Relaxed structures: β-Al1.5Ga0.5O3/β-In0.25Ga1.75O3 on β-Al0.25Ga1.75O3(010)

Each layer is strained to the substrate's lattice, and an alloy is one ordered cell. In a superlattice, the layers' middles were held while the interfaces relaxed.

A superlattice of the two layers (Al21Ga32In3O84), relaxed in r2SCAN:
140
Lattice="5.785 0 0 -2.9179 11.8439 0 0 0 21.0877" pbc="T T T"
O 0.151 1.823 0.001
Al 2.948 3.992 -0.002
O 4.282 0.061 1.42
Al 1.383 1.835 1.438
O 1.576 3.805 1.434
Ga -0.021 4.825 1.426
Ga 2.867 6.979 1.414
O 4.121 3.993 1.452
O -1.299 7.862 1.475
O 1.305 8.032 1.483
Al 1.484 10.007 1.451
O -1.405 11.805 1.474
Al 4.349 1.062 2.883
O 0.173 1.847 2.894
O 2.784 2.027 2.895
Al 2.938 3.999 2.907
O 0.046 5.939 2.885
O 2.81 5.889 2.892
Al -0.069 7.834 2.901
O 0.086 9.818 2.892
O 2.69 10.012 2.898
Al -1.479 10.77 2.899
O 4.278 0.075 4.352
Al 1.381 1.821 4.352
O 1.575 3.801 4.352
O 4.133 3.97 4.352
Ga -0.017 4.834 4.352
Ga 2.884 7.01 4.352
O -1.266 7.874 4.352
O 1.292 8.043 4.352
Al 1.487 10.023 4.352
O -1.411 11.769 4.352
Al 4.347 1.074 5.803
O 0.175 1.843 5.803
O 2.778 2.023 5.803
Al 2.936 3.998 5.803
O 2.818 5.892 5.803
O 0.049 5.952 5.803
Al -0.069 7.845 5.803
O 0.089 9.821 5.803
O 2.692 10.001 5.803
Al -1.48 10.77 5.803
O 4.27 0.058 7.249
Al 1.382 1.81 7.25
O 1.578 3.811 7.246
O 4.136 3.997 7.227
Ga -0.012 4.848 7.266
Ga 2.886 7.001 7.27
O -1.266 7.874 7.257
O 1.296 8.043 7.251
Al 1.488 10.016 7.254
O -1.414 11.753 7.267
Al 4.325 1.044 8.71
O 0.139 1.821 8.66
O 2.795 2.023 8.671
Al 2.948 4.001 8.662
O 0.071 5.988 8.712
Al -0.062 7.861 8.705
O 0.087 9.811 8.711
O 2.686 9.975 8.718
Al -1.488 10.737 8.712
O 2.833 5.914 8.757
O 4.24 3.949 10.007
O 1.547 3.827 10.066
O 1.298 8.057 10.146
O 4.28 0.015 10.155
Ga 1.318 1.804 10.188
Ga 0.012 4.888 10.171
Ga 2.887 7.077 10.195
O -1.26 7.899 10.158
Al 1.483 9.988 10.18
O -1.435 11.724 10.169
Ga 4.304 0.976 11.721
O 0.12 1.872 11.723
O 2.695 1.903 11.733
In 2.995 4.047 11.681
O 0.055 5.899 11.722
Ga -0.09 7.845 11.71
O 0.135 9.82 11.671
O 2.664 9.904 11.673
Ga -1.488 10.74 11.72
O 2.855 6.143 11.768
O 4.281 0.009 13.284
Ga 1.284 1.8 13.283
O 1.501 3.81 13.267
O 4.334 3.918 13.267
Ga 0.038 4.93 13.289
Ga 2.905 7.143 13.298
O -1.255 7.957 13.274
O 1.28 8.024 13.272
Ga 1.517 9.966 13.267
O -1.472 11.721 13.277
Ga 4.293 0.989 14.841
O 0.122 1.845 14.841
O 2.684 1.901 14.841
In 2.978 4.048 14.841
O 0.075 5.932 14.841
O 2.872 6.157 14.841
Ga -0.089 7.859 14.841
O 0.123 9.818 14.841
O 2.702 9.862 14.841
Ga -1.483 10.752 14.841
O 4.284 0.013 16.403
Ga 1.277 1.796 16.403
O 1.49 3.813 16.403
O 4.337 3.925 16.403
Ga 0.034 4.946 16.403
Ga 2.901 7.134 16.403
O -1.255 7.938 16.403
O 1.282 8.018 16.403
Ga 1.513 9.967 16.403
O -1.468 11.725 16.403
O 2.847 6.118 17.927
Ga 4.307 0.986 17.971
O 0.12 1.888 17.975
O 2.691 1.904 17.958
In 2.997 4.029 18.007
O 0.041 5.88 17.991
Ga -0.093 7.834 17.977
O 0.123 9.809 17.979
O 2.693 9.896 17.967
Ga -1.475 10.751 17.959
Ga 1.306 1.823 19.533
Ga 0.003 4.858 19.543
Ga 2.88 7.029 19.518
O -1.299 7.906 19.51
O 1.293 8 19.514
Ga 1.515 9.988 19.525
O -1.44 11.753 19.5
O 4.289 0.075 19.57
O 1.55 3.817 19.652
O 4.219 3.94 19.711
Al 4.329 1.061 21.046
O 0.061 5.913 21.032
O 2.832 5.911 20.992
Ga -0.097 7.832 21.042
Ga -1.482 10.768 21.047
O 2.796 2.03 21.085
O 0.13 9.816 21.077
O 2.681 9.915 21.082
